Relaxed surfaces of Na2Ti3O7 (P21/m)

Miller indices refer to the conventional cell with roughly a = 8.6 Å, b = 3.8 Å, c = 9.1 Å, beta = 101.8°. A slab's termination, or an adsorbate's site, needn't be the most stable one. Unless it was free, the lattice is the bulk crystal's, which may come from another functional.

A (100) slab (8 Na, 28 O and 12 Ti atoms), relaxed in PBEsol:
48
Lattice="3.7827 0 0 0 9.1042 0 0 0 31.5935" pbc="T T F"
Na 0.946 7.661 7.705
O 2.837 6.024 7.914
O 2.837 8.527 8.884
Na 0.946 4 9.061
Ti 2.837 6.537 9.558
O 2.837 2.23 9.788
O 0.946 6.72 9.976
Ti 2.837 0.482 10.323
O 2.837 4.799 10.395
O 0.946 0.327 10.867
Ti 2.837 3.331 11.392
O 2.837 7.708 11.48
O 0.946 3.13 11.746
Ti 0.946 7.478 11.859
O 2.837 1.401 12.309
Ti 0.946 1.251 12.823
O 0.946 6.01 12.852
O 2.837 4.082 13.278
O 0.946 8.636 13.429
Ti 0.946 4.243 13.704
O 0.946 2.254 14.319
Na 2.837 6.769 14.264
O 0.946 4.791 15.338
Na 0.946 0.294 15.778
Na 2.837 3.183 15.816
O 2.837 7.789 16.256
O 2.837 1.223 17.275
Na 0.946 5.811 17.33
Ti 2.837 8.338 17.889
O 2.837 3.945 18.165
O 0.946 8.498 18.315
O 2.837 6.57 18.741
Ti 2.837 2.226 18.771
O 0.946 2.075 19.285
Ti 2.837 5.103 19.735
O 2.837 0.347 19.848
O 0.946 4.872 20.114
Ti 0.946 0.146 20.202
O 2.837 3.15 20.726
O 0.946 7.781 21.199
Ti 0.946 2.994 21.27
O 2.837 5.861 21.617
O 0.946 1.246 21.805
Ti 0.946 6.043 22.036
Na 2.837 8.58 22.532
O 0.946 4.054 22.71
O 0.946 6.556 23.68
Na 2.837 4.92 23.888

A (001) slab (8 Na, 28 O and 12 Ti atoms), relaxed in PBEsol:
48
Lattice="3.7827 0 0 0 8.5504 0 0 0 31.9948" pbc="T T F"
O 2.837 3.62 7.4
Na 0.946 2.255 7.592
O 0.946 0.083 8.405
O 2.837 6.464 8.486
Ti 0.946 6.966 8.813
Ti 2.837 4.428 8.885
O 0.946 4.834 9.277
O 2.837 2.709 9.894
Na 2.837 0.419 9.967
O 0.946 7.186 10.673
O 2.837 5.069 11.165
Ti 0.946 5.449 11.404
Ti 2.837 2.985 11.657
O 0.946 3.461 11.917
O 2.837 1.316 12.363
Na 0.946 8.219 12.923
O 0.946 5.778 13.186
O 2.837 3.689 13.749
Ti 0.946 4.008 14.055
Ti 2.837 1.54 14.396
O 0.946 2.007 14.363
O 2.837 8.381 14.638
Na 2.837 6.233 15.279
O 0.946 4.695 15.674
O 2.837 2.005 16.321
Na 0.946 0.467 16.716
O 0.946 6.869 17.357
O 2.837 4.692 17.631
Ti 0.946 5.16 17.599
Ti 2.837 2.691 17.94
O 0.946 3.011 18.246
O 2.837 0.921 18.809
Na 2.837 7.031 19.072
O 0.946 5.383 19.632
O 2.837 3.238 20.078
Ti 0.946 3.714 20.338
Ti 2.837 1.25 20.59
O 0.946 1.63 20.829
O 2.837 8.064 21.322
Na 0.946 6.281 22.028
O 0.946 3.991 22.101
O 2.837 1.866 22.717
Ti 0.946 2.272 23.11
Ti 2.837 8.284 23.182
O 0.946 0.236 23.509
O 2.837 6.617 23.589
Na 2.837 4.445 24.403
O 0.946 3.08 24.595

A (010) slab (12 Na, 42 O and 18 Ti atoms), relaxed in PBEsol:
72
Lattice="8.5504 0 0 -1.8507 8.9141 0 0 0 24.2767" pbc="T T F"
O 1.55 1.031 7.086
O 1.042 7.422 7.071
O 2.103 4.77 7.199
O 4.568 6.188 7.327
Ti 2.713 6.46 7.45
Na -1.39 7.65 7.395
O 3.232 8.608 7.432
Ti 3.201 0.285 7.502
O 3.786 2.23 7.468
Na 6.219 3.491 7.515
Ti 1.585 2.927 7.561
O -0.109 3.156 7.766
O 6.871 5.91 9.055
Ti 5.147 6.073 9.116
Ti 3.704 8.804 9.238
O 3.386 0.368 9.324
Ti 4.038 2.548 9.272
O 4.736 4.175 9.289
Na 0.377 5.046 9.312
O 2.894 6.687 9.264
O 5.368 8.131 9.276
O 5.792 1.695 9.373
O 2.029 2.862 9.361
Na 8.182 1.488 9.462
O 4.681 6.126 11.11
Na 6.982 7.495 11.105
O 1.315 0.818 11.222
O 3.668 2.186 11.219
Na 6.215 3.636 11.215
O 2.026 4.778 11.236
Ti 2.679 6.421 11.204
O 0.888 7.237 11.237
O 3.204 8.52 11.165
Ti 2.982 0.131 11.268
Ti 1.572 2.882 11.313
O -0.145 3.118 11.28
O 5.811 1.677 13.04
O 4.674 4.136 13.041
O 6.845 5.796 12.997
Ti 5.128 6.032 12.963
Ti 3.718 8.783 13.009
O 3.495 0.394 13.112
Ti 4.021 2.494 13.073
Na 0.484 5.278 13.062
O 3.031 6.728 13.057
O 5.384 8.096 13.055
Na -0.282 1.419 13.172
O 2.019 2.788 13.167
Na -1.482 7.426 14.814
O 4.671 6.053 14.916
O 0.908 7.22 14.903
Ti 2.995 0.11 15.038
O 1.331 0.783 15.001
O 3.806 2.227 15.013
Na 6.323 3.869 14.965
O 1.964 4.74 14.988
Ti 2.661 6.366 15.005
O 3.314 8.547 14.952
Ti 1.552 2.841 15.161
O -0.172 3.004 15.222
O 6.809 5.758 16.511
Ti 5.114 5.987 16.716
O 3.468 0.306 16.845
Ti 3.987 2.454 16.827
Na 0.481 5.423 16.762
O 2.914 6.684 16.809
Ti 3.499 8.629 16.774
Na 8.09 1.264 16.882
O 2.132 2.726 16.95
O 4.597 4.144 17.077
O 5.658 1.492 17.206
O 5.15 7.883 17.191

A (110) slab (12 Na, 42 O and 18 Ti atoms), relaxed in PBEsol with the first 24 atoms held:
72
Lattice="9.1042 0 0 1.7382 9.1868 0 0 0 24.7925" pbc="T T F"
Na 4.094 0.993 10.91
O 4.093 5.703 10.857
O 1.41 4.854 11.241
Na 9.391 8.784 11.541
Ti 3.364 3.972 11.639
O 7.708 4.089 11.586
O 4.802 8.366 11.729
O 4.83 3.075 12.045
Ti 9.582 3.09 12.038
O 2.265 7.459 12.139
O 2.202 2.541 12.286
Ti 6.601 2.307 12.391
Ti 4.241 6.879 12.401
O 8.64 6.646 12.507
O 8.577 1.728 12.653
O 6.012 6.112 12.748
Ti 1.261 6.097 12.754
O 6.04 0.82 13.063
O 3.135 5.098 13.206
Ti 7.479 5.215 13.153
Na 1.451 0.403 13.252
O 9.433 4.332 13.552
O 6.75 3.484 13.935
Na 6.748 8.194 13.882
O 3.99 4.17 7.41
O 1.415 3.33 7.808
Na 5.699 8.771 7.792
Ti 3.338 2.677 8.127
O 4.896 1.595 8.162
O 7.741 2.573 8.154
O 2.139 0.989 8.401
Na 9.423 7.257 8.378
O 4.878 6.925 8.477
Ti 0.454 1.751 8.553
O 8.491 0.231 8.705
O 2.272 5.947 8.793
Ti 6.586 1.022 8.872
Ti 4.252 5.387 8.874
O 8.669 5.149 9.127
Ti 1.286 4.554 9.282
O 5.964 4.561 9.334
O 7.763 8.58 9.33
Ti 7.471 3.756 9.611
Na 3.178 8.075 9.649
O 3.171 3.45 9.774
O 9.481 2.69 10.129
Na 6.645 6.73 10.287
O 6.687 1.902 10.463
O 4.155 7.285 14.33
Na 4.197 2.457 14.505
O 1.362 6.497 14.664
O 7.671 5.737 15.019
Na 7.664 1.112 15.144
Ti 3.372 5.43 15.182
O 3.079 0.607 15.462
O 4.878 4.626 15.458
Ti 9.557 4.633 15.51
O 2.174 4.037 15.665
Ti 6.59 3.8 15.918
Ti 4.257 8.165 15.92
O 8.57 3.24 15.999
O 2.352 8.956 16.087
Ti 10.389 7.435 16.24
O 5.965 2.262 16.316
Na 1.419 1.93 16.414
O 8.703 8.198 16.392
O 3.101 6.613 16.638
O 5.947 7.592 16.631
Ti 7.505 6.51 16.665
Na 5.143 0.416 17
O 9.428 5.857 16.984
O 6.852 5.017 17.382

A (11-1) slab (16 Na, 56 O and 24 Ti atoms), relaxed in PBEsol:
96
Lattice="9.3497 0 0 -3.2229 9.3171 0 0 0 29.7997" pbc="T T F"
O 3.316 2.566 7.557
O 0.587 3.25 8.169
Ti 4.92 2.311 8.448
O 6.353 1.042 8.66
O 5.814 3.733 8.677
Ti 1.942 2.42 8.795
O 0.977 8.902 8.789
Na 7.951 2.642 8.949
O 1.635 0.634 9.311
Na 0.855 5.248 9.261
Ti 2.693 8.843 9.576
Na -2.743 8.076 9.894
O 4.38 8.086 9.859
O 3.85 2.11 9.994
O 2.217 6.872 10.086
Ti 3.168 0.114 10.188
O 1.61 3.233 10.625
Na 6.113 4.327 10.829
O -0.423 7.765 10.895
Ti 4.111 6.627 11.054
O 3.904 4.728 11.163
O 1.878 9.294 11.192
O -1.232 3.564 11.25
Ti 3.319 3.075 11.582
O 5.791 6.638 11.632
Ti 1.217 7.122 11.642
O 0.647 5.484 11.872
O 2.841 1.016 12.026
Ti 0.295 3.557 12.03
O 3.17 7.16 12.525
O 4.953 2.554 12.563
O 0.116 1.662 12.701
Na -1.544 6.472 12.729
Ti 4.709 0.79 12.992
Na 5.255 8.743 13.111
O 2.266 3.293 13.172
O 0.891 8.061 13.362
Ti 1.644 1.192 13.524
Na 7.232 2.508 13.481
O 6.25 0.323 13.818
Na 4.492 5.012 13.802
O -0.103 4.114 13.947
O -1.824 8.758 13.995
Ti 2.767 7.664 14.424
O 3.51 0.989 14.523
O 6.537 4.722 14.667
O 2.321 5.777 14.679
Ti 1.712 4.117 14.842
Ti -0.177 8.219 14.957
O -0.786 6.559 15.121
O 4.349 7.615 15.132
O 1.248 2.03 15.276
Ti -1.231 4.672 15.376
O 3.36 3.578 15.805
O 1.639 8.222 15.852
O 7.858 2.696 15.982
Na 6.394 7.324 15.998
Na 6.877 0.511 16.319
Ti 3.114 1.827 16.275
O 0.644 4.275 16.437
O -0.73 9.043 16.627
Na 5.631 3.593 16.689
Ti 0.05 2.229 16.807
O 4.643 1.357 17.099
Na 3.08 5.864 17.071
O 9.156 0.465 17.236
O -1.634 5.176 17.275
O 1.917 2.003 17.774
Ti 1.241 8.78 17.77
O 0.889 6.853 17.928
Ti 0.318 5.214 18.157
O 5.094 5.698 18.168
Ti -1.784 9.261 18.217
O 2.767 8.773 18.55
O -0.343 3.042 18.607
O -2.368 7.608 18.637
Ti 6.775 5.709 18.746
O 1.958 4.571 18.904
Na 4.773 8.009 18.97
O -0.074 9.103 19.174
Ti 1.591 2.905 19.611
O -0.682 5.464 19.714
O 0.908 0.909 19.805
Na 4.278 4.26 19.906
O 6.505 4.25 19.941
Ti -1.158 3.494 20.224
O 3.124 2.385 20.489
Na 0.681 7.089 20.539
Na 6.157 0.377 20.85
Ti 2.816 0.599 21.005
O 0.558 3.434 21.01
O 7.756 1.977 21.14
O 5.072 8.604 21.123
Ti -0.161 0.708 21.352
O 0.949 9.086 21.63
O 1.443 0.453 22.243

A (111) slab (16 Na, 56 O and 24 Ti atoms), relaxed in PBEsol:
96
Lattice="9.3497 0 0 -0.1621 9.8574 0 0 0 27.2132" pbc="T T F"
O 7.2 9.755 7.43
O 0.96 8.297 7.519
O 5.47 7.349 7.662
Na 2.358 0.384 7.822
O 5.882 2.317 8.075
Na 3.342 6.683 8.077
Ti 8.828 8.985 8.095
O 4.573 4.704 8.523
O 4.348 9.728 8.473
Ti 7.556 1.535 8.576
Ti 5.928 8.636 8.595
O 0.041 0.742 8.848
O 8.061 3.262 8.907
Na 9.094 5.496 8.999
O 3.152 2.303 9.085
Ti 6.171 4.075 9.109
Ti 4.701 1.444 9.34
O 7.911 7.957 9.299
O 1.77 4.745 9.471
Ti 3.335 4.151 9.872
O 6.706 0.746 9.96
O 6.978 5.483 9.961
Na 0.851 2.522 10.09
O 5.408 3.196 10.507
O 5.54 8.145 10.511
O 3.817 5.8 10.886
Ti 7.345 7.037 10.995
O 4.384 0.855 11.177
Na 0.454 8.799 11.153
O 3.047 3.304 11.649
O 8.921 6.586 11.579
O 2.754 8.244 11.561
Ti 4.374 7.193 11.764
Ti 6.116 9.842 11.754
Na 1.599 5.67 11.951
O 7.638 8.956 12.042
O 1.623 0.869 12.108
Na 7.595 4.162 12.084
Ti 4.838 2.638 12.328
O 6.209 6.496 12.438
Ti 3 9.84 12.417
O 0.256 3.187 12.452
O 6.461 1.585 12.626
Ti 1.824 2.698 13.015
O 4.885 8.983 12.966
O 5.455 4.015 13.235
Na 8.698 1.028 13.356
O 3.754 1.713 13.592
O 3.903 6.668 13.621
Na 8.309 7.352 13.857
O 2.202 4.366 13.978
Ti 5.834 5.683 14.198
O 2.61 9.256 14.247
O 1.196 6.796 14.587
O 1.448 1.885 14.775
O 7.401 5.193 14.761
Ti 4.495 8.398 14.796
Ti 2.819 5.743 14.885
Na 0.063 4.218 15.129
O 6.034 7.511 15.105
O -0.142 9.282 15.172
Na 6.058 2.71 15.262
Ti 3.283 1.188 15.45
Ti 1.379 8.396 15.459
O 8.086 1.795 15.634
O 4.61 5.077 15.565
O 4.903 0.136 15.653
O 3.273 7.526 16.036
Na 7.041 9.439 16.06
Ti 0.312 1.344 16.218
O 3.84 2.58 16.328
O 2.118 0.236 16.702
O 2.249 5.184 16.706
Na 6.806 5.859 17.123
O 0.679 2.898 17.253
Ti 4.322 4.23 17.341
O 0.951 7.635 17.253
O 5.887 3.636 17.742
O 9.096 0.424 17.914
Ti 2.957 6.937 17.874
Ti 1.487 4.306 18.104
O 4.505 6.078 18.129
Na 7.913 2.885 18.214
O 8.946 5.119 18.306
O 7.616 7.639 18.366
Ti 0.101 6.845 18.637
Ti 1.567 9.602 18.618
O 3.085 3.677 18.691
O 3.147 8.51 18.74
Na 4.315 1.698 19.136
O 1.775 6.063 19.138
Ti 8.017 9.254 19.118
Na 5.299 7.997 19.391
O 2.188 1.031 19.551
O 6.698 0.083 19.694
O 0.295 8.483 19.783

A (011) slab (12 Na, 42 O and 18 Ti atoms), relaxed in PBEsol:
72
Lattice="8.5504 0 0 -1.8507 9.6835 0 0 0 26.7522" pbc="T T F"
O 1.839 6.26 7.768
O 4.519 7.409 7.942
Ti 2.635 7.676 8.134
O 1.17 8.961 8.076
Na -1.129 8.808 8.332
O 5.18 0.356 9.059
O 1.58 1.432 9.111
Ti 3.293 0.678 9.229
Na 0.263 5.572 9.231
O 6.869 6.662 9.437
Ti 5.194 7.074 9.613
O 3.737 2.485 10.041
O 2.996 7.491 9.988
Ti 1.603 2.924 10.283
O -0.104 3.276 10.4
Na 6.15 3.562 10.469
O 5.434 8.742 10.47
O 2.1 4.801 10.63
Ti 3.698 9.371 10.709
O 3.436 0.01 10.952
O 4.709 5.961 11.186
Ti 2.676 6.275 11.434
Na 8.189 1.012 11.508
O 5.769 1.26 11.632
Ti 3.988 2 11.829
O 1.923 2.16 11.925
O 0.93 7.017 11.851
Na 7.11 7.284 11.883
O 3.224 8.278 12.364
O 4.629 3.514 12.459
Ti 1.167 8.658 12.636
Na 0.457 4.398 12.736
O 6.871 5.057 12.896
O -0.513 9.29 12.91
Ti 5.159 5.292 12.965
O 3.066 5.819 13.275
O 3.634 0.909 13.477
Ti 1.54 1.437 13.788
O 5.362 7.121 13.842
O -0.171 1.671 13.856
Na 6.243 2.33 14.017
Ti 3.681 7.754 14.116
O 2.071 3.214 14.293
O 1.625 8.134 14.388
O 4.777 4.569 14.827
Ti 2.712 4.728 14.923
Na 6.289 9.128 14.869
O 3.919 9.395 14.902
O 0.93 5.468 15.121
Na 7.061 5.716 15.244
Ti 4.024 0.453 15.318
O 1.99 0.767 15.566
O 3.264 6.718 15.8
Ti 1.151 7.041 16.043
O 4.599 1.927 16.122
Na 0.549 3.167 16.283
O -0.585 7.67 16.282
O 6.804 3.452 16.352
Ti 5.097 3.804 16.47
O 2.963 4.244 16.711
O 1.852 8.921 16.764
Ti -0.345 9.337 17.14
O 8.381 0.067 17.316
Na 6.436 1.156 17.521
Ti 3.407 6.05 17.523
O 5.12 5.296 17.641
O 1.52 6.372 17.693
Na 5.978 7.603 18.42
Ti 2.214 8.736 18.618
O 3.679 7.45 18.676
O 0.329 9.003 18.81
O 4.861 0.468 18.985
